Relaxed structures: amorphous SiO2/HfO2 with an oxide layer of 75% Cs and 25% Ca

Each slab has the added oxide between SiO2 below and HfO2 above. Learned potentials melted, quenched and relaxed it. DFT then relaxed only its middle, for up to 12 steps.

A slab (Ca2Cs6Hf24O101Si24), relaxed in r2SCAN:
157
Lattice="10.5 0 0 0 10.5 0 0 0 30" pbc="T T F"
O 6.931 1.698 5.149
O 6.355 4.455 5.379
O 7.755 9.486 5.373
O 8.863 3.273 5.498
O 6.727 7.056 5.648
O 9.401 7.14 5.736
Si 7.271 3.165 5.793
Si 6.895 0.259 5.951
O 0.881 2.665 5.986
Si 8.002 7.991 6.035
O 5.298 10.439 5.953
O 4.234 6.1 6.063
Si 5.842 5.8 6.194
O 1.516 6.285 6.202
O 3.029 1.208 6.571
Si 10.006 3.238 6.635
O 3.01 3.944 6.593
Si 10.464 6.344 6.742
Si 2.876 5.554 6.787
Si 2.219 2.569 6.905
O 10.113 4.796 7.081
Si 4.367 0.51 7.157
O 7.133 3.147 7.406
O 7.339 0.576 7.51
O 8.03 8.326 7.62
O 6.109 5.636 7.781
O 9.803 2.257 7.954
O 5.075 1.674 8.059
O 4.183 9.731 8.119
O 10.271 7.116 8.166
Si 6.678 1.872 8.276
O 2.779 5.827 8.387
O 1.797 2.549 8.485
Si 8.895 7.682 8.825
Si 0.369 2.188 9.169
Si 6.265 6.396 9.207
O 5.327 7.702 9.258
O 7.858 6.641 9.511
Si 4.803 9.23 9.584
O 7.042 2.217 9.788
Si 2.554 5.625 9.945
O 9.399 8.735 9.922
O 0.505 0.819 10.018
O 6.224 9.941 10.086
O 10.324 3.312 10.197
O 5.839 5.372 10.378
O 0.994 5.646 10.417
O 3.4 4.341 10.549
O 3.16 6.896 10.745
O 3.802 9.526 10.799
Si 6.925 2.414 11.376
Si 4.811 4.624 11.351
Si 9.357 8.65 11.527
Si 0.745 0.546 11.62
Si 9.861 3.228 11.728
Si 6.608 9.925 11.683
O 5.583 3.258 11.808
O 8.252 3.191 11.896
Si 0.471 5.939 11.931
O 9.957 7.208 12.034
O 7.847 8.902 12.016
O 2.18 0.172 12.116
O 7.018 0.965 12.069
O 10.246 9.851 12.119
O 0.132 1.927 12.356
Si 3.223 6.771 12.359
O 10.277 4.591 12.509
O 4.383 5.606 12.623
O 5.437 9.463 12.628
Si 3.731 9.805 12.58
O 1.778 6.164 12.879
O 3.329 8.186 13.045
O 3.689 0.056 14.013
Cs 2.436 2.841 14.559
Cs 8.606 1.87 14.844
Cs 1.204 9.179 14.829
Cs 5.166 7.873 15.709
O 0.044 2.928 16.599
Cs 9.703 5.688 16.664
O 9.733 10.234 16.692
Cs 4.21 0.615 17.107
O 7.477 1.923 17.332
O 2.581 3.272 17.406
O 5.371 4.009 17.546
O 6.938 9.277 17.724
O 2.725 8.408 17.808
Hf 8.414 0.225 17.965
Hf 0.793 2.792 18.328
Ca 0.742 9.47 18.285
Hf 6.621 3.047 18.729
Hf 3.673 4.251 18.671
O 1.713 0.925 18.94
O 9.543 1.642 19.129
O 8.492 6.533 19.067
O 0.21 4.653 19.159
O 2.677 5.89 19.237
O 5.748 1.435 19.345
Hf 7.257 8.123 19.301
O 9.091 9.306 19.333
O 5.36 7.136 19.422
Hf 3.264 7.917 19.596
O 2.505 3.383 20.1
O 8.034 3.76 20.089
O 5.238 4.16 20.109
O 4.054 9.701 20.159
O 1.573 8.953 20.377
Hf 9.105 5.425 20.617
Hf 2.235 0.363 20.781
O 6.816 9.217 20.84
Hf 1.577 4.936 20.893
Hf 5.615 0.301 20.978
Hf 9.194 2.226 20.987
Hf 5.487 5.827 21.021
O 10.43 3.793 21.423
O 7.386 6.405 21.439
O 0.196 6.523 21.393
Ca 9.875 9.087 21.391
O 0.312 0.987 21.477
O 7.412 1.393 21.516
O 3.682 6.538 21.494
O 3.848 1.282 21.559
O 2.043 5.209 23.132
O 5.549 5.211 23.129
O 9.052 5.204 23.13
O 2.049 10.46 23.134
O 5.551 10.461 23.133
O 9.047 10.454 23.131
O 2.049 2.485 23.322
O 5.548 2.487 23.32
O 9.048 2.48 23.326
O 2.049 7.735 23.323
O 5.548 7.737 23.321
O 9.05 7.731 23.323
Hf 0.299 1.366 23.615
Hf 3.798 1.37 23.615
Hf 7.297 1.367 23.616
Hf 0.298 6.615 23.616
Hf 3.797 6.621 23.612
Hf 7.298 6.618 23.61
Hf 2.048 3.953 24.714
Hf 5.549 3.954 24.711
Hf 9.049 3.952 24.714
Hf 2.049 9.202 24.715
Hf 5.55 9.203 24.714
Hf 9.049 9.2 24.714
O 0.3 2.801 25.141
O 3.799 2.804 25.14
O 7.295 2.804 25.141
O 0.296 5.242 25.091
O 3.797 5.245 25.082
O 7.298 5.245 25.082
O 0.299 8.051 25.142
O 3.8 8.053 25.142
O 7.297 8.052 25.137
O 0.296 10.492 25.086
O 3.799 10.495 25.085
O 7.299 10.494 25.09

A slab (Ca2Cs6Hf24O101Si24), relaxed in r2SCAN:
157
Lattice="10.5 0 0 0 10.5 0 0 0 30" pbc="T T F"
O 0.493 5.216 5.115
O 2.573 7.153 5.303
O 10.473 7.84 5.558
O 10.097 2.412 5.718
Si 1.056 6.641 5.74
O 5.292 7.533 5.822
O 3.752 9.564 5.855
O 7.954 8.522 5.968
Si 0.107 3.94 6.107
O 7.368 5.939 6.183
Si 3.743 7.962 6.155
O 5.491 1.182 6.321
Si 6.806 7.455 6.438
O 10.063 10.273 6.445
Si 9.496 8.738 6.51
O 2.925 1.389 6.594
Si 4.159 0.345 6.747
Si 9.605 1.288 6.827
O 1.523 3.655 6.811
O 8.011 1.134 6.855
O 6.892 3.44 6.975
O 9.396 4.462 7.045
Si 7.82 4.749 7.208
Si 6.64 1.864 7.252
O 1.114 6.364 7.332
Si 2.595 2.684 7.484
O 3.295 7.754 7.719
O 3.906 3.559 7.804
O 6.683 7.696 8.05
O 9.544 8.254 8.071
O 10.08 1.79 8.321
O 5.128 5.672 8.272
O 4.412 10.347 8.283
Si 2.109 6.927 8.464
O 7.615 5.301 8.726
O 6.284 1.548 8.818
O 2.072 2.208 8.921
Si 4.027 4.717 8.924
Si 6.416 6.373 8.934
O 2.724 5.639 9.264
O 1.286 7.999 9.406
Si 5.178 0.504 9.561
Si 0.603 2.056 9.564
Si 10.136 8.23 9.583
O 4.709 4.011 10.192
O 0.354 3.501 10.267
O 4.162 1.425 10.422
O 9.73 6.894 10.376
O 9.51 9.534 10.352
O 5.888 9.836 10.425
O 6.205 6.421 10.502
Ca 7.159 3.34 10.674
O 0.885 0.989 10.752
O 8.608 1.657 10.768
Si 4.212 2.849 11.262
Si 8.911 0.217 11.362
O 2.711 3.432 11.681
Si 1.086 3.77 11.706
O 8.308 5.497 11.92
Si 9.774 6.308 11.911
Si 6.837 6.347 12.037
Si 6.282 9.361 11.99
O 0.562 5.251 12.089
O 5.482 2.724 12.203
O 7.131 7.943 12.204
O 7.613 10.295 12.281
Si 0.86 1.064 12.42
O 9.946 0.25 12.672
Cs 2.496 8.131 12.728
O 0.513 2.666 12.769
O 9.931 7.412 13.016
O 5.09 9.425 12.984
O 5.957 5.613 13.078
O 2.032 0.467 13.231
Cs 8.001 2.732 13.956
Ca 8.997 9.127 14.109
Cs 4.38 1.185 14.524
Cs 5.338 7.101 15.369
O 8.438 0.426 15.577
O 0.768 8.381 15.957
O 8.263 8.167 16.155
O 5.639 9.739 16.42
Cs 0.866 1.581 16.521
O 2.902 9.93 16.742
Si 2.067 8.587 16.945
Hf 7.494 10.066 16.995
O 2.987 7.262 17.057
Hf 9.827 7.867 17.321
Cs 7.482 4.505 17.849
O 6.407 1.159 18.028
Hf 4.571 10.394 17.985
O 3.578 1.661 18.162
O 9.696 6.202 18.341
O 9.067 9.433 18.289
O 1.206 8.598 18.404
O 4.642 5.375 18.869
Hf 3.217 6.789 19.038
O 6.561 9.128 18.967
O 1.764 5.452 19.1
O 3.857 8.85 19.163
O 8.516 2.028 19.447
O 1.15 2.113 19.437
Hf 6.621 1.7 19.95
Hf 3.035 1.856 20.012
Hf 0.208 5.841 20.148
O 4.834 0.558 20.168
Hf 8.437 9.086 20.197
Hf 1.072 9.129 20.416
O 6.413 3.663 20.521
O 9.958 7.782 20.468
Hf 10.101 2.094 20.579
Hf 5.418 8.791 20.563
O 10.011 10.439 20.646
O 9.957 4.087 20.672
Hf 4.894 4.949 20.771
O 4.56 6.99 20.788
O 3.339 3.677 20.903
O 1.969 7.327 20.857
O 7.329 0.123 21.004
O 2.261 0.191 20.951
O 7.232 7.621 20.951
O 0.822 5.519 22.549
O 0.819 9.018 22.55
O 0.821 2.018 22.553
O 6.07 2.02 22.557
O 6.07 5.524 22.559
O 6.07 9.02 22.56
O 8.6 2.017 22.743
O 8.601 5.517 22.744
O 3.35 2.017 22.756
O 3.351 5.516 22.753
O 3.35 9.019 22.755
O 8.597 9.015 22.751
Hf 2.237 0.266 23.038
Hf 7.485 0.267 23.037
Hf 2.237 3.766 23.038
Hf 7.485 3.766 23.034
Hf 2.238 7.267 23.035
Hf 7.483 7.264 23.042
Hf 4.824 2.017 24.144
Hf 10.071 2.014 24.135
Hf 4.823 5.516 24.145
Hf 10.073 5.514 24.134
Hf 4.823 9.017 24.146
Hf 10.074 9.013 24.136
O 0.87 0.263 24.509
O 6.122 0.269 24.515
O 0.868 3.769 24.509
O 6.12 3.77 24.511
O 0.869 7.264 24.506
O 6.12 7.267 24.521
O 3.679 0.267 24.569
O 8.928 0.268 24.559
O 3.678 3.767 24.57
O 8.927 3.764 24.558
O 3.677 7.267 24.566
O 8.928 7.263 24.564

A slab (Ca2Cs6Hf24O101Si24), relaxed in r2SCAN:
157
Lattice="10.5 0 0 0 10.5 0 0 0 30" pbc="T T F"
O 1.396 0.926 5.307
O 4.021 1.155 5.348
O 2.792 8.955 5.354
O 6.609 2.054 5.502
O 0.823 3.657 5.612
Si 2.76 0.124 5.767
O 9.337 1.757 5.754
O 4.261 6.503 5.804
O 4.731 3.863 5.877
Si 0.438 2.083 5.997
Si 5.057 2.26 6.035
O 1.676 6.366 6.201
Si 2.963 7.455 6.184
O 9.622 5.495 6.413
Si 7.914 2.068 6.507
Si 0.707 5.04 6.551
Si 5.08 5.308 6.602
O 6.716 5.609 6.615
O 8.079 3.522 7.211
Si 8.201 5.135 7.184
O 2.84 0.066 7.386
O 0.707 1.94 7.579
O 5.08 1.998 7.648
O 7.493 1.018 7.698
O 3.342 8.028 7.661
O 5.368 9.921 7.961
O 1.086 4.467 8.063
O 4.499 5.243 8.131
Si 3.788 9.513 8.155
Si 6.01 0.874 8.377
O 8.447 5.785 8.641
Si 0.792 3.009 8.782
O 2.506 6.489 9.29
Si 3.979 5.844 9.521
O 9.929 2.738 9.603
O 3.482 9.584 9.748
O 0.85 9.928 9.81
O 5.857 1.218 9.936
O 1.947 2.95 9.916
O 10.327 7.069 9.908
O 5.109 6.921 10.016
Si 8.893 6.285 10.084
Si 1.377 6.702 10.413
O 7.776 7.44 10.449
Ca 9.518 9.259 10.526
O 3.756 4.709 10.649
Si 2.128 9.57 10.668
O 7.815 2.518 10.841
Si 9.375 2.295 11.049
Si 6.252 7.223 11.118
Si 2.353 3.962 11.157
O 1.293 5.286 11.177
Si 6.367 1.986 11.283
O 8.997 5.344 11.341
O 1.855 7.998 11.255
O 9.551 0.762 11.592
O 6.01 8.675 11.771
O 5.695 3.303 11.924
O 2.346 10.455 12.02
O 6.257 5.984 12.144
O 9.997 3.19 12.228
O 6.383 0.814 12.383
O 2.388 3.381 12.602
Si 9.302 4.584 12.776
Si 6.232 4.5 12.942
O 8.19 9.566 12.939
Si 6.538 9.773 12.865
Si 9.443 0.144 13.19
O 0.214 9.614 13.243
O 7.805 4.203 13.284
Cs 3.259 6.178 13.468
Si 1.803 10.076 13.534
O 10.223 5.127 13.923
O 2.74 8.882 14.069
Ca 0.884 2.857 14.249
O 5.795 9.568 14.229
O 9.356 1.252 14.276
O 5.453 4.632 14.294
O 1.77 0.771 14.625
Cs 6.787 1.959 15.521
Cs 7.248 6.772 15.491
Hf 4.091 9.535 15.508
O 4.151 0.887 16.07
Cs 1.023 6.471 16.252
O 1.515 2.989 16.549
O 5.269 8.482 16.593
Hf 2.29 1.068 16.831
O 2.493 9.421 16.802
Cs 8.982 9.692 17.303
Cs 5.056 4.306 17.62
O 1.043 0.276 18.37
O 3.146 2.159 18.35
O 6.674 7.008 18.394
O 3.55 7.549 18.542
O 0.312 7.905 18.495
O 10.243 2.411 18.599
O 7.292 2.681 18.621
Hf 1.533 3.512 18.632
Hf 5.377 8.702 18.587
O 0.004 5.029 18.834
Hf 2.009 8.945 18.927
O 6.657 10.224 18.853
O 3.839 10.052 19.191
Hf 8.857 3.662 19.294
O 2.75 4.93 19.321
Hf 7.142 1.204 20.095
Hf 10.38 6.729 20.081
Hf 0.038 1.043 20.19
Hf 3.378 1.218 20.168
Hf 3.676 6.454 20.233
Hf 7.011 6.692 20.323
O 1.639 2.472 20.413
O 8.727 7.706 20.38
O 5.251 1.638 20.492
O 1.811 7.403 20.524
O 5.339 7.908 20.514
O 8.874 10.442 20.534
O 5.34 5.243 20.621
O 8.583 5.168 20.604
O 1.706 10.239 20.693
O 8.87 2.423 20.751
O 0.015 0.9 22.319
O 3.524 0.9 22.321
O 7.014 0.901 22.322
O 3.522 6.149 22.32
O 0.019 6.151 22.319
O 7.016 6.151 22.32
O 0.019 3.62 22.508
O 3.521 3.619 22.51
O 7.023 3.621 22.512
O 0.015 8.871 22.522
O 3.518 8.871 22.519
O 7.013 8.87 22.521
Hf 1.77 4.734 22.797
Hf 5.271 4.737 22.797
Hf 8.77 4.735 22.798
Hf 1.766 9.982 22.803
Hf 5.266 9.987 22.808
Hf 8.763 9.983 22.805
Hf 0.017 2.148 23.902
Hf 3.519 2.148 23.904
Hf 7.019 2.149 23.906
Hf 0.015 7.394 23.909
Hf 3.517 7.395 23.908
Hf 7.013 7.395 23.91
O 1.767 0.848 24.275
O 8.764 0.849 24.278
O 5.267 0.852 24.285
O 1.768 3.29 24.322
O 5.269 3.295 24.323
O 8.771 3.293 24.328
O 1.766 6.095 24.275
O 5.268 6.097 24.279
O 8.767 6.097 24.277
O 1.766 8.538 24.331
O 5.264 8.542 24.337
O 8.763 8.539 24.333

A slab (Ca2Cs6Hf24O101Si24), relaxed in r2SCAN:
157
Lattice="10.5 0 0 0 10.5 0 0 0 30" pbc="T T F"
O 1.267 0.123 5.253
O 6.557 0.323 5.447
O 2.345 2.781 5.425
O 0.49 7.967 5.357
O 9.202 10.196 5.494
O 3.813 0.568 5.565
O 9.549 5.747 5.746
Si 0.176 9.542 5.825
Si 2.338 1.19 5.882
O 1.743 5.409 5.91
O 5.148 8.707 5.854
O 7.135 4.186 6.071
O 4.388 4.452 6.138
Si 0.481 6.482 6.143
Si 5.132 10.328 6.11
O 7.004 6.656 6.166
Si 2.765 4.144 6.28
Si 8.097 5.47 6.447
Si 7.849 10.387 6.378
Si 6.256 7.944 6.785
Si 5.749 4.013 6.961
O 7.51 8.94 7.049
O 0.181 9.492 7.439
O 1.971 1.234 7.466
O 5.652 2.505 7.515
O 7.8 0.941 7.64
O 5.297 0.058 7.736
O 0.517 6.892 7.717
O 2.685 3.723 7.85
O 8.501 5.274 8.022
O 5.387 7.601 8.116
Si 6.307 1.23 8.287
O 5.978 4.854 8.352
Si 0.326 8.301 8.507
Si 2.272 2.344 8.596
Si 7.376 5.138 9.189
O 1.628 8.724 9.322
O 9.514 8.313 9.473
O 3.418 1.697 9.55
O 1.054 2.731 9.582
Si 5.357 7.989 9.667
O 6.448 1.317 9.879
O 6.767 8.776 9.878
O 7.679 6.478 10.03
O 4.131 8.961 10.057
O 7.59 4.011 10.307
Si 8.143 7.993 10.285
O 5.05 6.624 10.491
Si 2.609 8.876 10.577
O 2.16 4.911 10.861
Si 1.403 3.471 11.003
Si 3.247 1.261 11.114
O 2.434 10.341 11.293
Si 6.268 1.215 11.5
O 2.194 7.647 11.526
O 4.681 1.254 11.81
O 2.349 2.401 11.825
O 0.049 3.559 11.809
O 8.349 8.32 11.848
Si 7.39 4.085 11.937
Si 2.201 6.088 12.031
Si 5.201 6.356 12.099
O 6.788 10.331 12.098
O 7.011 2.495 12.23
O 6.092 5.012 12.298
O 5.868 7.743 12.625
O 8.625 4.724 12.744
O 3.712 6.006 12.695
Si 7.104 8.857 12.842
O 0.85 5.807 12.873
Si 10.258 4.5 13.165
Cs 10.163 0.315 13.456
O 7.494 9.117 14.308
Cs 4.374 3.105 14.509
O 0.044 3.792 14.507
Cs 4.01 9.411 14.861
Cs 6.854 6.25 15.938
Cs 7.446 2.416 16.046
Cs 1.588 1.859 16.205
O 4.747 0.89 16.436
O 4.072 7.4 16.513
Ca 8.15 9.331 16.529
O 9.489 7.63 16.645
O 9.486 0.641 16.727
O 3.789 4.299 16.658
Ca 2.34 5.942 16.7
O 6.325 8.8 17.899
O 5.733 2.605 18.337
Hf 4.537 0.869 18.372
O 0.536 5.678 18.368
O 5.721 5.839 18.362
Hf 4.647 7.69 18.42
O 3.152 2.355 18.486
O 0.43 2.56 18.523
O 8.416 5.697 18.54
O 3.5 9.501 18.481
O 8.413 2.554 18.56
Hf 4.396 4.193 18.643
O 3.219 6.009 18.637
Hf 9.657 7.372 18.555
Hf 9.627 0.837 18.706
O 8.851 9.381 18.698
Hf 9.777 4.157 19.083
O 0.893 7.9 19.524
O 0.859 0.399 19.648
O 6.066 0.491 19.707
Hf 7.203 9.274 19.945
Hf 1.872 2.383 20.041
Hf 6.999 2.428 20.018
Hf 6.987 5.876 20.047
Hf 1.851 5.982 20.062
Hf 2.204 9.412 20.064
O 5.936 7.684 20.191
O 5.872 4.159 20.271
O 3.157 4.133 20.383
O 8.498 7.531 20.411
O 3.25 0.727 20.498
O 8.462 0.737 20.464
O 0.667 4.189 20.474
O 3.193 7.641 20.543
O 8.397 4.132 20.557
O 2.051 2.4 22.143
O 7.297 2.406 22.148
O 2.042 5.904 22.147
O 7.294 5.9 22.133
O 2.044 9.394 22.149
O 7.297 9.395 22.142
O 4.575 2.398 22.342
O 9.823 2.402 22.336
O 4.568 5.899 22.335
O 9.821 5.902 22.346
O 4.572 9.398 22.336
O 9.822 9.403 22.349
Hf 3.459 0.648 22.628
Hf 8.71 0.652 22.632
Hf 3.458 4.149 22.626
Hf 8.707 4.152 22.627
Hf 3.454 7.649 22.63
Hf 8.709 7.651 22.627
Hf 0.794 2.402 23.725
Hf 6.043 2.399 23.731
Hf 0.792 5.901 23.734
Hf 6.045 5.899 23.718
Hf 0.795 9.4 23.736
Hf 6.043 9.396 23.724
O 7.336 0.649 24.099
O 2.088 0.651 24.099
O 2.087 4.152 24.098
O 7.337 4.156 24.099
O 7.336 7.646 24.095
O 2.086 7.652 24.108
O 4.897 0.647 24.155
O 10.148 0.658 24.16
O 10.146 4.15 24.155
O 4.896 4.151 24.152
O 4.896 7.649 24.151
O 10.145 7.652 24.161

A slab (Ca2Cs6Hf24O101Si24), relaxed in r2SCAN:
157
Lattice="10.5 0 0 0 10.5 0 0 0 30" pbc="T T F"
O 7.506 3.908 5.088
O 5.923 6.235 5.278
O 10.264 2.8 5.365
Si 6.281 4.722 5.849
Si 8.931 3.667 5.874
O 4.933 3.802 5.921
O 3.517 6.931 5.907
O 5.306 8.948 5.92
O 1.143 0.468 5.995
O 2.437 2.69 6.002
Si 5.055 7.336 6.143
O 4.754 1.205 6.213
O 9.44 5.187 6.184
Si 0.943 2.064 6.281
O 1.452 8.335 6.402
Si 3.985 2.627 6.55
O 1.377 5.684 6.726
Si 2.263 7.018 6.91
Si 4.836 10.209 6.878
Si 1.723 9.815 6.98
O 8.547 2.899 7.257
O 6.855 5.044 7.338
O 3.308 9.922 7.306
Si 10.419 5.594 7.405
O 5.298 7.05 7.73
O 0.447 2.175 7.85
O 3.798 2.827 8.155
O 10.167 6.987 8.182
O 5.816 10.239 8.184
Si 6.586 6.3 8.323
Si 9.658 3 8.435
O 7.691 7.498 8.388
O 1.031 9.946 8.402
O 2.628 7.058 8.49
O 10.247 4.505 8.588
Si 9.039 7.495 9.239
O 9.484 8.97 9.65
Si 4.185 2.796 9.695
Si 5.744 0.274 9.771
O 5.533 1.905 9.777
O 6.502 5.712 9.821
Si 0.488 9.497 9.817
O 9.4 2.414 9.907
Si 2.564 7.249 10.061
O 2.814 2.199 10.346
O 4.363 4.235 10.444
O 7.207 10.409 10.448
O 4.042 7.673 10.515
O 1.434 8.348 10.503
O 8.756 6.692 10.614
O 0.312 0.224 10.838
O 4.611 10.272 10.844
O 2.259 5.833 10.853
Si 9.998 1.585 11.166
Si 7.294 6.114 11.218
Si 3.47 4.963 11.586
O 6.398 7.415 11.773
Si 2.358 2.269 11.889
Si 4.807 7.54 11.936
Si 7.514 0.19 12.049
O 0.706 2.356 11.984
O 8.7 1.378 12.1
O 7.615 5.09 12.337
Si 4.506 0.006 12.547
O 2.811 3.754 12.484
O 4.229 6.081 12.513
O 6.033 0.765 12.607
O 3.087 0.982 12.551
Cs 10.351 5.181 12.617
O 4.403 8.831 12.86
O 7.97 9.688 13.177
Cs 0.811 9.611 13.837
O 4.552 0.169 14.402
Ca 6.78 0.87 14.765
O 2.302 1.688 15.089
Cs 8.182 7.547 15.089
Si 3.913 1.421 15.245
O 5.022 2.587 15.181
Cs 1.977 4.911 16.16
O 0.59 7.731 16.242
Cs 3.852 8.406 16.231
O 7.397 2.486 16.378
O 0.033 0.165 16.468
O 7.668 10.33 16.565
O 3.886 1.287 16.905
O 0.182 2.65 17.035
Hf 1.653 1.339 17.078
Hf 8.97 1.508 17.241
Hf 5.594 2.567 17.284
O 4.54 4.297 17.528
Hf 0.078 8.928 17.617
O 1.972 9.988 17.963
O 8.762 8.157 18.119
O 5.666 8.317 18.322
Hf 7.231 9.542 18.402
O 5.946 0.805 18.588
Cs 9.02 5.231 18.817
O 9.209 0.094 18.879
O 8.617 2.56 18.851
O 2.083 1.762 19.121
O 6.086 3.255 19.234
O 2.364 4.948 19.398
Hf 4.701 4.72 19.483
O 0.898 8.337 19.526
O 6.217 6.012 19.852
Hf 2.225 10.176 19.953
O 3.416 8.486 20.138
Hf 5.448 7.777 20.279
Hf 9.303 1.607 20.379
Hf 5.553 1.685 20.389
Hf 2.051 6.814 20.382
O 7.125 8.846 20.42
Hf 1.996 3.215 20.481
Ca 9.36 8.499 20.637
O 0.085 3.129 20.661
O 4.067 3.231 20.708
O 0.445 0.278 20.914
O 3.888 0.531 20.872
O 3.937 6.124 20.943
O 7.399 1.039 20.974
O 0.354 6.103 20.989
O 2.126 1.976 22.547
O 5.626 1.98 22.547
O 9.127 1.975 22.548
O 2.124 7.223 22.531
O 5.622 7.228 22.53
O 9.128 7.224 22.534
O 2.125 4.694 22.732
O 5.627 4.699 22.734
O 9.129 4.694 22.73
O 2.125 9.949 22.738
O 9.125 9.948 22.738
O 5.627 9.952 22.742
Hf 0.376 0.563 23.03
Hf 3.876 0.563 23.029
Hf 7.377 0.564 23.032
Hf 0.378 5.811 23.013
Hf 3.875 5.81 23.013
Hf 7.379 5.81 23.011
Hf 2.126 3.226 24.13
Hf 5.627 3.228 24.129
Hf 9.128 3.228 24.129
Hf 2.124 8.47 24.12
Hf 5.625 8.47 24.12
Hf 9.125 8.472 24.122
O 0.379 1.929 24.506
O 3.877 1.928 24.505
O 7.377 1.931 24.506
O 0.376 4.373 24.548
O 3.875 4.371 24.546
O 7.379 4.373 24.544
O 0.379 7.174 24.49
O 3.874 7.173 24.488
O 7.374 7.176 24.484
O 3.874 9.614 24.55
O 0.374 9.616 24.552
O 7.376 9.616 24.553

A slab (Ca2Cs6Hf24O101Si24), relaxed in r2SCAN:
157
Lattice="10.5 0 0 0 10.5 0 0 0 30" pbc="T T F"
O 0.204 5.249 5.267
O 2.096 7.242 5.4
O 9.776 2.42 5.521
O 10 7.893 5.622
O 7.37 8.236 5.605
O 7.091 1.838 5.667
O 4.869 7.239 5.736
O 8.949 10.359 5.731
Si 0.604 6.722 5.887
Si 10.411 3.842 6.104
Si 8.625 1.405 6.153
Si 3.409 7.758 6.245
Si 8.78 8.806 6.204
O 4.255 3.054 6.272
O 3.461 9.398 6.269
Si 6.324 7.329 6.457
Si 5.748 2.313 6.555
O 7.015 5.874 6.647
O 1.421 3.504 6.686
O 9.135 4.276 7.016
O 5.224 0.851 7.076
Si 2.862 2.906 7.193
Si 3.783 0.12 7.3
O 2.651 1.291 7.263
O 6.499 3.457 7.427
Si 7.624 4.631 7.471
O 0.657 6.54 7.505
O 3.221 7.095 7.723
O 8.755 1.414 7.796
O 6.136 8.044 7.921
O 8.639 8.682 7.852
Si 1.826 6.92 8.546
O 3.176 3.6 8.652
Si 7.291 8.768 8.811
O 3.758 9.966 8.761
O 7.843 4.937 9.034
O 7.026 10.352 9.059
Si 8.325 0.958 9.28
O 1.787 8.348 9.414
O 1.973 5.669 9.571
Si 3.121 4.579 9.928
O 7.833 2.362 10.007
Si 3.122 9.149 10
O 9.422 0.251 10.149
O 4.449 5.453 10.241
O 10.049 6.943 10.175
O 7.379 7.997 10.188
Si 7.829 3.977 10.368
O 4.302 8.1 10.412
Ca 10.494 8.945 10.839
Ca 5.414 0.11 11.11
O 2.869 3.572 11.178
O 9.137 4.531 11.15
O 2.983 10.211 11.155
Si 4.4 6.709 11.287
Si 9.64 6.089 11.427
O 6.657 4.078 11.469
Cs 0.314 2.221 11.786
Si 7.114 7.806 11.802
O 5.816 6.83 12.046
O 3.05 6.623 12.165
O 5.077 2.125 12.282
O 8.453 6.961 12.268
O 0.426 5.775 12.396
O 6.773 9.273 12.36
Si 3.593 3.032 12.58
O 1.075 8.342 12.697
Si 5.966 3.515 12.831
Si 1.575 6.847 12.891
O 4.543 4.291 13.083
O 2.571 2.233 13.433
Cs 3.33 9.977 14.009
O 6.881 3.339 14.124
O 1.781 6.39 14.422
Cs 7.379 0.249 15.03
O 3.139 4.327 15.509
Si 2.753 5.913 15.636
Cs 0.249 3.154 15.735
O 4.012 6.925 15.678
O 4.958 2.646 16.186
Hf 6.597 3.712 16.299
O 6.655 5.674 16.311
Si 3.583 3.311 16.731
Cs 9.417 6.747 16.669
O 8.044 2.553 16.892
O 1.792 5.942 16.907
O 6.508 8.801 16.863
O 2.53 2.135 17.047
Hf 5.51 7.109 17.058
Cs 2.081 9.122 17.248
O 3.753 4.23 18.089
O 6.264 3.675 18.421
O 0.557 0.606 18.536
O 3.959 7.164 18.474
O 8.44 0.245 18.613
O 5.935 0.51 18.667
Hf 7.415 2.007 18.834
O 1.084 3.854 18.81
O 0.896 7.229 18.826
Hf 7.058 9.248 18.84
Hf 2.19 5.669 18.919
O 6.501 7.237 18.856
Hf 2.034 1.839 19.056
O 3.124 0.106 19.328
O 9.148 5.549 19.698
O 8.739 8.706 19.871
O 8.931 2.356 20.03
Hf 9.995 0.213 20.111
Hf 4.982 3.93 20.059
O 3.67 2.396 20.212
Hf 5.033 7.079 20.245
Hf 4.717 0.587 20.276
Hf 10.157 3.968 20.262
Hf 10.117 7.286 20.282
O 3.664 5.509 20.354
O 5.786 9.138 20.555
O 0.855 1.984 20.739
O 6.187 2.173 20.658
O 6.155 5.511 20.762
O 0.986 5.588 20.778
O 0.656 9.158 20.759
O 4.92 0.349 22.367
O 10.172 0.35 22.366
O 4.92 3.85 22.369
O 10.171 3.849 22.363
O 4.921 7.348 22.365
O 10.17 7.355 22.365
O 7.449 0.347 22.566
O 2.199 0.354 22.56
O 7.447 3.846 22.562
O 2.199 3.853 22.562
O 2.198 7.355 22.558
O 7.448 7.351 22.564
Hf 1.085 2.103 22.849
Hf 1.085 5.604 22.846
Hf 1.082 9.104 22.846
Hf 6.333 2.096 22.852
Hf 6.334 5.598 22.851
Hf 6.334 9.099 22.852
Hf 8.921 3.848 23.949
Hf 3.668 7.352 23.949
Hf 8.922 0.348 23.954
Hf 3.668 0.35 23.952
Hf 3.671 3.851 23.953
Hf 8.921 7.351 23.952
O 4.965 2.099 24.326
O 10.216 2.102 24.322
O 4.967 5.603 24.325
O 10.217 5.603 24.319
O 4.959 9.099 24.319
O 10.212 9.104 24.321
O 2.523 2.103 24.378
O 7.774 2.099 24.379
O 2.525 5.604 24.373
O 7.776 5.598 24.374
O 2.518 9.103 24.376
O 7.77 9.1 24.384
